Relaxed surfaces of CaTa2O6 (Pbcn)

Miller indices refer to the conventional cell with roughly a = 15.0 Å, b = 5.7 Å, c = 5.2 Å. A slab's termination, or an adsorbate's site, needn't be the most stable one. Unless it was free, the lattice is the bulk crystal's, which may come from another functional.

A (010) slab (8 Ca, 48 O and 16 Ta atoms), relaxed in r2SCAN:
72
Lattice="5.2095 0 0 0 15.0088 0 0 0 25.7678" pbc="T T F"
O 4.9 1.609 7.38
O 2.915 13.4 7.38
O 0.459 6.022 7.668
O 2.145 8.986 7.668
O 2.26 3.621 7.862
O 0.345 11.388 7.862
Ca 3.907 7.504 8.214
Ta 3.765 2.506 8.425
Ta 4.049 12.503 8.425
Ca 1.302 0 8.629
Ta 1.223 4.947 8.873
Ta 1.381 10.062 8.873
O 3.015 1.21 9.443
O 4.825 3.789 9.352
O 2.805 5.94 9.424
O 5.009 9.069 9.424
O 2.989 11.22 9.352
O 4.799 13.799 9.443
O 0.192 5.959 10.406
O 2.413 9.049 10.406
O 0.499 1.384 10.558
O 2.106 13.625 10.558
O 2.149 3.838 10.753
O 0.455 11.171 10.753
Ta 3.811 5.055 11.009
Ta 4.003 9.954 11.009
Ca 3.907 0 11.223
Ca 1.302 7.504 11.707
Ta 1.125 2.515 11.81
Ta 1.48 12.494 11.81
O 4.698 3.714 12.119
O 3.116 11.295 12.119
O 3.184 6.229 12.214
O 4.63 8.78 12.214
O 2.668 1.556 12.47
O 5.146 13.453 12.47
O 0.063 1.556 13.297
O 2.541 13.453 13.297
O 2.094 3.714 13.648
O 0.58 6.229 13.554
O 2.025 8.78 13.554
O 0.511 11.295 13.648
Ta 3.73 2.515 13.957
Ta 4.085 12.494 13.957
Ca 3.907 7.504 14.061
Ca 1.302 0 14.545
Ta 1.206 5.055 14.759
Ta 1.399 9.954 14.759
O 4.754 3.838 15.014
O 3.06 11.171 15.014
O 3.103 1.384 15.21
O 4.711 13.625 15.21
O 2.796 5.959 15.362
O 5.018 9.049 15.362
O 0.411 1.21 16.325
O 0.2 5.94 16.344
O 2.405 9.069 16.344
O 2.194 13.799 16.325
O 2.22 3.789 16.416
O 0.385 11.22 16.416
Ta 3.828 4.947 16.894
Ta 3.986 10.062 16.894
Ca 3.907 0 17.138
Ta 1.16 2.506 17.343
Ta 1.444 12.503 17.343
Ca 1.302 7.504 17.554
O 4.865 3.621 17.906
O 2.95 11.388 17.906
O 3.064 6.022 18.1
O 4.75 8.986 18.1
O 2.295 1.609 18.388
O 0.31 13.4 18.388

A (110) slab (8 Ca, 48 O and 16 Ta atoms), relaxed in r2SCAN:
72
Lattice="5.2095 0 0 0 16.0951 0 0 0 25.6809" pbc="T T F"
O 2.336 7.575 7.413
O 0.268 15.623 7.413
O 4.749 2.171 8.382
O 3.065 10.218 8.382
Ta 0.852 0.824 8.493
O 0.392 4.964 8.45
Ta 1.752 8.872 8.493
O 2.213 13.011 8.45
Ca 3.888 6.437 8.66
Ca 3.927 14.485 8.66
O 2.696 0.304 8.905
O 5.118 8.351 8.905
O 1.957 2.639 9.533
O 0.648 10.687 9.533
Ta 0.958 4.306 9.995
Ta 1.647 12.353 9.995
O 5.188 0.266 10.059
Ta 3.621 1.722 10.057
O 2.627 8.313 10.059
Ta 4.193 9.77 10.057
O 2.597 5.321 10.217
O 0.008 13.369 10.217
O 4.541 3.311 10.779
O 3.273 11.358 10.779
O 5.186 5.745 11.046
O 2.628 13.793 11.046
O 3.113 0.978 11.652
O 4.701 9.025 11.652
Ca 1.259 7.561 11.859
Ca 1.346 15.609 11.859
Ta 3.624 5.011 11.987
Ta 4.191 13.059 11.987
O 1.939 3.891 12.208
O 0.665 11.939 12.208
O 3.127 6.572 12.734
O 4.688 14.62 12.734
O 0.522 1.475 12.947
O 2.083 9.523 12.947
O 4.544 4.156 13.473
O 3.27 12.204 13.473
Ta 1.019 3.036 13.694
Ta 1.586 11.084 13.694
Ca 3.863 0.486 13.822
Ca 3.951 8.534 13.822
O 0.508 7.07 14.029
O 2.097 15.117 14.029
O 2.582 2.302 14.635
O 0.023 10.35 14.635
O 1.937 4.737 14.902
O 0.668 12.784 14.902
O 5.201 2.726 15.464
O 2.613 10.774 15.464
Ta 1.017 6.326 15.624
O 2.583 7.782 15.622
Ta 1.588 14.373 15.624
O 0.022 15.829 15.622
Ta 3.562 3.742 15.686
Ta 4.252 11.789 15.686
O 4.561 5.408 16.147
O 3.253 13.456 16.147
O 0.091 7.744 16.775
O 2.514 15.791 16.775
Ca 1.283 1.61 17.021
Ca 1.322 9.658 17.021
O 2.997 3.084 17.231
Ta 3.457 7.223 17.188
O 4.817 11.131 17.231
Ta 4.357 15.271 17.188
O 2.144 5.877 17.299
O 0.461 13.924 17.299
O 4.941 0.473 18.268
O 2.873 8.52 18.268

A (311) slab (16 Ca, 96 O and 32 Ta atoms), relaxed in r2SCAN:
144
Lattice="7.8056 0 0 2.625 18.9926 0 0 0 27.4722" pbc="T T F"
O 3.738 16.775 7.525
O 2.734 3.33 7.793
O 4.208 7.615 8.09
O 1.238 0.632 8.195
O 5.182 10.07 8.193
O 8.755 16.343 8.231
O 1.489 6.854 8.312
O 4.573 13.075 8.352
O 6.177 0.272 8.467
Ca 2.63 14.81 8.538
O 6.142 18.923 8.627
O 7.109 3.08 8.677
O 2.112 12.043 8.703
O 6.521 6.538 8.807
Ta 2.915 1.89 8.878
Ca 1.03 4.663 8.883
Ta 5.861 8.236 8.919
Ta 4.034 11.385 8.904
O 6.183 16.548 8.923
Ta 4.469 17.597 8.89
Ta 7.788 17.671 8.975
O 7.572 9.26 9.138
O 2.554 9.623 9.139
Ta 7.543 1.361 9.211
Ca 5.17 4.597 9.169
Ta 2.73 7.651 9.276
Ca 6.394 14.272 9.265
Ta 8.639 10.803 9.502
O 7.335 12.09 9.666
O 4.374 2.511 9.823
O 3.954 15.839 9.99
O 1.513 2.326 10.079
O 3.344 5.902 10.155
O 3.113 18.314 10.17
O 5.02 8.272 10.593
O 8.422 14.768 10.552
O 4.44 11.474 10.673
O 8.062 17.753 10.854
O 6.962 1.262 11.072
O 0.967 5.125 11.202
O 1.909 7.806 11.212
O 6.031 4.691 11.332
O 8.95 10.556 11.366
O 5.682 14.18 11.424
O 5.38 17.092 11.731
Ca 6.475 12.042 11.841
Ta 4.38 15.381 11.84
Ta 10.074 18.465 11.944
O 3.61 0.818 12.043
Ca 5.227 2.523 11.979
Ta 2.763 5.657 12.019
O 2.914 14.066 11.99
Ta 8.399 8.783 12.209
Ca 1.725 2.261 12.345
O 3.329 3.976 12.268
O 7.128 7.266 12.276
O 6.644 9.737 12.344
Ta 8.94 14.94 12.253
O 2.412 16.522 12.256
Ca 2.989 11.8 12.382
Ta 6.787 18.138 12.435
Ta 7.313 5.28 12.46
Ta 5.152 8.465 12.573
O 4.183 6.742 12.831
O 3.842 9.655 12.899
O 0.955 0.163 12.957
O 8.31 13.192 12.97
O 7.682 3.442 13.179
O 7.569 15.998 13.209
O 8.585 18.73 13.16
O 1.493 5.878 13.587
O 4.938 12.362 13.592
O 8.969 9.008 13.88
O 4.609 15.492 13.885
O 5.323 2.64 14.313
O 6.339 5.372 14.263
O 6.225 17.928 14.294
O 2.522 2.215 14.515
O 5.598 8.178 14.502
O 2.26 11.714 14.573
O 9.724 14.628 14.641
Ta 8.755 12.904 14.899
Ta 7.12 3.231 15.037
Ta 6.594 16.09 15.013
Ca 1.752 0.116 15.127
Ca 3.112 9.57 15.09
O 7.263 11.633 15.129
O 3.69 4.848 15.217
Ta 4.968 6.43 15.22
O 6.779 14.104 15.196
O 2.773 17.394 15.204
Ta 5.508 12.586 15.263
O 7.672 1.559 15.429
Ta 3.833 2.905 15.528
O 3.188 7.304 15.483
Ta 3.339 15.713 15.453
Ca 8.681 18.847 15.493
Ta 1.722 5.989 15.632
Ca 7.433 9.328 15.631
O 0.722 4.278 15.741
O 8.226 7.19 16.049
O 4.957 10.814 16.106
O 7.876 16.679 16.141
O 4.193 13.563 16.26
O 5.135 16.245 16.27
O 4.32 1.115 16.4
O 5.846 3.617 16.618
O 1.661 9.896 16.799
O 5.485 6.602 16.92
O 8.887 13.097 16.879
O 2.989 3.055 17.302
O 2.758 15.468 17.317
O 1.963 0.052 17.393
O 2.148 5.53 17.482
O 9.533 18.858 17.649
O 6.572 9.28 17.806
Ta 5.268 10.567 17.97
Ca 7.513 7.098 18.207
Ta 3.372 13.719 18.196
Ta 3.74 1.017 18.261
O 3.548 11.747 18.333
O 6.335 12.11 18.334
Ca 8.738 16.772 18.304
Ta 6.119 3.699 18.497
O 7.724 4.822 18.549
Ta 0.562 0.487 18.594
Ta 1.633 3.773 18.582
Ta 2.068 9.985 18.568
Ta 8.046 13.134 18.553
Ca 5.072 16.707 18.589
O 7.387 14.832 18.666
O 7.765 2.446 18.845
O 3.99 9.327 18.769
O 6.798 18.29 18.795
Ca 3.471 6.56 18.934
O 5.105 2.106 19.005
O 1.529 8.295 19.121
O 5.153 5.027 19.241
O 4.613 14.516 19.16
O 2.238 1.746 19.277
O 8.725 11.3 19.279
O 9.7 13.755 19.382
O 3.368 18.04 19.68
O 2.364 4.595 19.947

A (211) slab (12 Ca, 72 O and 24 Ta atoms), relaxed in r2SCAN:
108
Lattice="7.8056 0 0 -0.8519 16.8957 0 0 0 26.2931" pbc="T T F"
O 4.978 11.086 7.299
O 5.334 8.288 7.958
O 2.282 10.361 8.036
Ca 6.508 12.508 8.094
Ta 4.194 9.794 8.293
O 4.383 5.878 8.365
O 1.588 5.398 8.484
O 2.848 2.146 8.74
O 2.675 8.132 8.906
O -0.323 10.711 9.037
Ta 6.001 6.769 9.081
Ta 0.992 9.417 9.089
O 0.377 13.708 9.104
O -0.104 7.83 9.239
O 0.305 16.669 9.207
O 6.715 5.076 9.259
Ta 2.832 6.276 9.371
O 6.99 1.926 9.507
Ca 0.851 3.546 9.55
Ca 5.054 3.336 9.692
O 5.26 16.021 9.779
Ta 2.828 0.809 9.967
O 4.568 10.339 9.998
O 5.427 13.223 9.952
O 2.527 15.639 10.206
Ta 7.528 0.346 10.262
O 3.362 4.722 10.593
Ta 1.065 14.226 10.645
Ta 4.295 14.532 10.564
O 5.088 7.158 10.662
O 2.802 13.243 10.689
O 4.347 1.43 10.832
O 1.326 9.566 10.948
O 1.447 1.441 11.09
Ca 6.475 11.167 11.104
O 1.959 6.796 11.254
Ca 3.067 11.074 11.555
O -0.225 15.378 11.586
O 0.98 4.245 11.822
O 0.431 12.67 11.794
O 6.017 3.799 11.938
Ta 0.641 7.973 12.03
O 6.72 8.993 12.058
O 7.006 0.497 12.198
Ta 2.806 4.94 12.403
O 7.152 6.527 12.399
O 4.616 14.887 12.371
Ta 5.212 7.781 12.572
O 3.95 9.071 12.633
O 4.906 11.988 12.639
Ca 5.217 1.813 12.906
Ta 7.261 4.596 12.957
O 3.381 3.376 13.07
O 4.164 6.162 13.052
O 3.573 0.187 13.223
O 1.938 14.297 13.241
Ta 6.646 15.862 13.336
Ca 1.737 1.75 13.387
O 1.196 8.471 13.654
O 2.151 11.388 13.66
Ta 0.89 12.677 13.721
O 1.485 5.572 13.922
O 6.756 13.932 13.894
Ta 3.296 15.519 13.89
O -0.053 3.066 14.095
O 7.188 11.466 14.235
Ta 5.461 12.486 14.264
O 0.085 16.66 14.355
O 5.67 7.789 14.499
O 5.122 16.214 14.471
O 6.326 5.081 14.707
Ca 3.035 9.385 14.738
O 4.143 13.663 15.04
O 5.507 2.122 15.203
Ca -0.373 9.292 15.189
O 4.776 10.893 15.345
O 2.606 2.133 15.461
Ta 5.037 6.233 15.648
O 3.3 7.216 15.605
O 1.014 13.301 15.631
Ta 1.807 5.927 15.729
O 2.74 15.737 15.7
Ta 7.231 3.217 16.031
O 3.575 4.82 16.087
Ta 4.126 2.754 16.326
O 0.675 7.236 16.341
O 1.534 10.12 16.295
O 0.842 4.438 16.514
Ca 1.899 0.227 16.601
Ca 6.103 0.017 16.743
O -0.037 1.637 16.786
Ta 3.27 14.183 16.922
O -0.613 15.383 17.034
O 5.797 3.79 17.086
O 6.206 12.628 17.054
O 5.725 6.751 17.189
Ta 5.11 11.042 17.204
Ta 0.101 13.69 17.212
O 6.425 9.748 17.256
O 3.427 12.327 17.387
O 4.105 1.418 17.553
O 4.514 15.061 17.809
O 1.719 14.581 17.928
Ta 1.908 10.665 18
Ca 7.4 7.951 18.199
O 3.82 10.097 18.257
O 0.768 12.171 18.335
O 1.123 9.373 18.994
